Relaxed structures from a DFT study of CHCHCHCHCHC adsorbed on Co(0001)

They can include metastable forms and reference structures, such as a clean host or a free molecule. Learned potentials proposed many of the starting structures, and made any amorphous part.

A slab (C6Co64H5, net moment 100.6 μB), relaxed in rev-vdW-DF2 with the first 32 atoms held:
75
Lattice="9.913 0 0 -4.9565 8.5849 0 0 0 22.5" pbc="T T F"
Co 0 1.431 6
Co 2.478 1.431 6
Co 4.957 1.431 6
Co 7.435 1.431 6
Co -1.239 3.577 6
Co 1.239 3.577 6
Co 3.717 3.577 6
Co 6.196 3.577 6
Co -2.478 5.723 6
Co 0 5.723 6
Co 2.478 5.723 6
Co 4.957 5.723 6
Co -3.717 7.87 6
Co -1.239 7.87 6
Co 1.239 7.87 6
Co 3.717 7.87 6
Co 1.239 0.715 8.001
Co 3.717 0.715 8.001
Co 6.196 0.715 8.001
Co 8.674 0.715 8.001
Co 0 2.862 8.001
Co 2.478 2.862 8.001
Co 4.957 2.862 8.001
Co 7.435 2.862 8.001
Co -1.239 5.008 8.001
Co 1.239 5.008 8.001
Co 3.717 5.008 8.001
Co 6.196 5.008 8.001
Co -2.478 7.154 8.001
Co 0 7.154 8.001
Co 2.478 7.154 8.001
Co 4.957 7.154 8.001
Co 0.003 1.434 10.026
Co 2.488 1.431 10.025
Co 4.964 1.439 10.042
Co 7.435 1.433 10.028
Co -1.236 3.593 10.041
Co 1.249 3.576 10.028
Co 3.733 3.579 10.035
Co 6.196 3.573 9.995
Co -0.01 5.719 10.038
Co 2.477 5.729 10.027
Co 4.95 5.728 10.023
Co -3.707 7.86 10.043
Co -1.242 7.866 10.036
Co 1.241 7.87 10.033
Co 3.725 7.875 10.037
Co -2.467 5.712 10.073
Co 1.253 0.744 11.953
Co 3.731 0.73 11.966
Co 6.2 0.702 11.964
Co 8.681 0.721 11.959
Co 7.483 2.845 11.976
Co 0.038 2.856 11.966
Co 2.498 2.858 11.97
Co 1.267 5.005 11.954
Co 3.674 5.001 11.961
Co 6.134 5.046 12.035
Co -2.465 7.176 12.042
Co 0.02 7.161 11.961
Co 2.48 7.159 11.967
Co 4.943 7.176 12.006
Co 4.939 2.844 12.068
Co -1.151 5 12.101
C 6.205 3.609 13.189
C 6.205 6.359 13.403
H 5.31 6.873 13.88
C 7.312 3.316 14.012
C -1.444 4.206 14.098
C -1.38 5.638 14.094
C -2.482 6.588 14.075
H -0.55 3.725 14.516
H -0.453 6.038 14.522
H 7.327 2.425 14.652
H -2.399 7.428 14.779

A slab (C6Co64H5, net moment 101.2 μB), relaxed in rev-vdW-DF2 with the first 32 atoms held:
75
Lattice="9.913 0 0 -4.9565 8.5849 0 0 0 22.5" pbc="T T F"
Co 0 1.431 6
Co 2.478 1.431 6
Co 4.957 1.431 6
Co 7.435 1.431 6
Co -1.239 3.577 6
Co 1.239 3.577 6
Co 3.717 3.577 6
Co 6.196 3.577 6
Co -2.478 5.723 6
Co 0 5.723 6
Co 2.478 5.723 6
Co 4.957 5.723 6
Co -3.717 7.87 6
Co -1.239 7.87 6
Co 1.239 7.87 6
Co 3.717 7.87 6
Co 1.239 0.715 8.001
Co 3.717 0.715 8.001
Co 6.196 0.715 8.001
Co 8.674 0.715 8.001
Co 0 2.862 8.001
Co 2.478 2.862 8.001
Co 4.957 2.862 8.001
Co 7.435 2.862 8.001
Co -1.239 5.008 8.001
Co 1.239 5.008 8.001
Co 3.717 5.008 8.001
Co 6.196 5.008 8.001
Co -2.478 7.154 8.001
Co 0 7.154 8.001
Co 2.478 7.154 8.001
Co 4.957 7.154 8.001
Co 2.49 1.441 10.011
Co 4.96 1.43 10.027
Co 7.445 1.422 10.046
Co 1.24 3.573 10.022
Co 3.728 3.582 10.031
Co 6.213 3.559 10.03
Co -2.474 5.716 10.025
Co -0.006 5.714 10.038
Co 2.48 5.718 10.032
Co 4.966 5.741 10.047
Co -3.718 7.867 10.032
Co -1.229 7.867 10.013
Co 1.25 7.865 10.025
Co 3.737 7.87 10.041
Co -0.002 1.446 10.054
Co -1.234 3.578 10.068
Co 1.273 0.747 11.936
Co 3.727 0.721 11.948
Co 6.162 0.697 11.96
Co 8.627 0.68 12.032
Co 7.416 2.826 12.008
Co 2.469 2.879 11.961
Co 4.943 2.858 11.97
Co 1.215 4.989 11.971
Co 3.719 5.012 11.97
Co 6.16 4.957 11.997
Co 2.465 7.127 11.959
Co -2.446 7.194 11.965
Co 0.022 7.156 11.959
Co -0.025 2.892 12.079
Co -1.218 5.02 12.084
Co 4.978 7.155 12.07
C -2.552 5.733 13.2
C -1.101 2.095 13.488
H 1.253 0.728 13.727
C 0.322 0.056 13.75
H 8.001 2.671 14.004
C -2.903 6.845 13.988
C 5.574 7.263 14.032
C 9.023 0.799 14.051
H 4.863 6.665 14.617
H -2.193 7.296 14.696
H 8.319 0.384 14.782

A slab (C6Co64H5, net moment 101.7 μB), relaxed in rev-vdW-DF2 with the first 32 atoms held:
75
Lattice="9.913 0 0 -4.9565 8.5849 0 0 0 22.5" pbc="T T F"
Co 0 1.431 6
Co 2.478 1.431 6
Co 4.957 1.431 6
Co 7.435 1.431 6
Co -1.239 3.577 6
Co 1.239 3.577 6
Co 3.717 3.577 6
Co 6.196 3.577 6
Co -2.478 5.723 6
Co 0 5.723 6
Co 2.478 5.723 6
Co 4.957 5.723 6
Co -3.717 7.87 6
Co -1.239 7.87 6
Co 1.239 7.87 6
Co 3.717 7.87 6
Co 1.239 0.715 8.001
Co 3.717 0.715 8.001
Co 6.196 0.715 8.001
Co 8.674 0.715 8.001
Co 0 2.862 8.001
Co 2.478 2.862 8.001
Co 4.957 2.862 8.001
Co 7.435 2.862 8.001
Co -1.239 5.008 8.001
Co 1.239 5.008 8.001
Co 3.717 5.008 8.001
Co 6.196 5.008 8.001
Co -2.478 7.154 8.001
Co 0 7.154 8.001
Co 2.478 7.154 8.001
Co 4.957 7.154 8.001
Co -0.002 1.425 10.021
Co 2.477 1.437 10.038
Co 4.964 1.425 10.016
Co 7.443 1.436 10.031
Co -1.247 3.567 10.041
Co -2.506 5.725 9.978
Co 0.03 5.721 10.027
Co 2.475 5.696 10.046
Co -3.725 7.87 10.028
Co -1.24 7.861 10.016
Co 1.25 7.864 10.023
Co 3.714 7.851 10.035
Co 1.238 3.576 10.096
Co 3.723 3.581 10.05
Co 6.201 3.559 10.051
Co 4.945 5.704 10.055
Co 3.716 0.69 11.948
Co 6.211 0.69 11.942
Co -1.233 5.139 11.917
Co -2.486 7.179 11.95
Co 1.24 0.718 11.962
Co 8.674 0.671 11.952
Co -0.003 2.798 12.035
Co 2.507 2.846 12.025
Co 4.959 2.791 12.011
Co 6.246 5.031 11.963
Co 2.471 7.107 11.975
Co 4.956 7.146 11.975
Co 0.013 7.188 11.964
Co 7.439 2.838 12.067
Co 1.161 4.992 12.144
Co 3.715 5.029 12.081
C -0.267 4.287 13.222
C 3.95 3.731 13.495
C 6.503 3.749 13.756
H 6.591 4.877 13.824
C 5.166 3.196 14.019
H 3.047 3.364 14.043
C 7.669 2.976 14.136
C -0.831 3.321 14.082
H 7.452 2.066 14.71
H 5.113 2.369 14.742
H -0.191 2.784 14.796

A slab (C6Co64H5, net moment 100.9 μB), relaxed in rev-vdW-DF2 with the first 32 atoms held:
75
Lattice="9.913 0 0 -4.9565 8.5849 0 0 0 22.5" pbc="T T F"
Co 0 1.431 6
Co 2.478 1.431 6
Co 4.957 1.431 6
Co 7.435 1.431 6
Co -1.239 3.577 6
Co 1.239 3.577 6
Co 3.717 3.577 6
Co 6.196 3.577 6
Co -2.478 5.723 6
Co 0 5.723 6
Co 2.478 5.723 6
Co 4.957 5.723 6
Co -3.717 7.87 6
Co -1.239 7.87 6
Co 1.239 7.87 6
Co 3.717 7.87 6
Co 1.239 0.715 8.001
Co 3.717 0.715 8.001
Co 6.196 0.715 8.001
Co 8.674 0.715 8.001
Co 0 2.862 8.001
Co 2.478 2.862 8.001
Co 4.957 2.862 8.001
Co 7.435 2.862 8.001
Co -1.239 5.008 8.001
Co 1.239 5.008 8.001
Co 3.717 5.008 8.001
Co 6.196 5.008 8.001
Co -2.478 7.154 8.001
Co 0 7.154 8.001
Co 2.478 7.154 8.001
Co 4.957 7.154 8.001
Co 0.004 1.429 10.017
Co 4.969 1.428 10.02
Co 7.451 1.43 10.038
Co -1.229 3.572 10.032
Co 3.707 3.566 10.042
Co 6.202 3.58 10.03
Co -2.466 5.724 10.029
Co 0.005 5.73 10.043
Co 2.488 5.728 10.03
Co 4.961 5.714 10.029
Co -3.722 7.866 10.015
Co -1.242 7.87 10.033
Co 1.239 7.867 10.047
Co 3.727 7.873 10.031
Co 2.461 1.443 10.052
Co 1.263 3.574 10.052
Co 6.239 0.73 11.964
Co 3.767 0.777 11.968
Co 0.026 2.918 11.991
Co 4.99 2.875 11.951
Co 7.431 2.873 11.965
Co -1.238 4.995 11.96
Co 1.246 5.05 11.959
Co 3.719 5.014 11.966
Co 6.208 5.015 11.97
Co -2.503 7.107 12.016
Co 4.947 7.119 11.958
Co -0.01 7.19 12.033
Co 2.482 7.166 11.968
Co 1.278 0.626 12.055
Co 8.661 0.698 12.054
Co 2.519 2.891 12.129
C 0.003 1.417 13.178
C -1.381 7.938 13.356
C 2.498 0.314 13.739
C 2.86 1.767 13.906
C 0.423 2.471 14.022
C 1.849 2.756 14.144
H -0.807 7.441 14.167
H 3.846 1.982 14.337
H -3.163 8.533 14.505
H -0.271 2.994 14.69
H 2.133 3.636 14.729
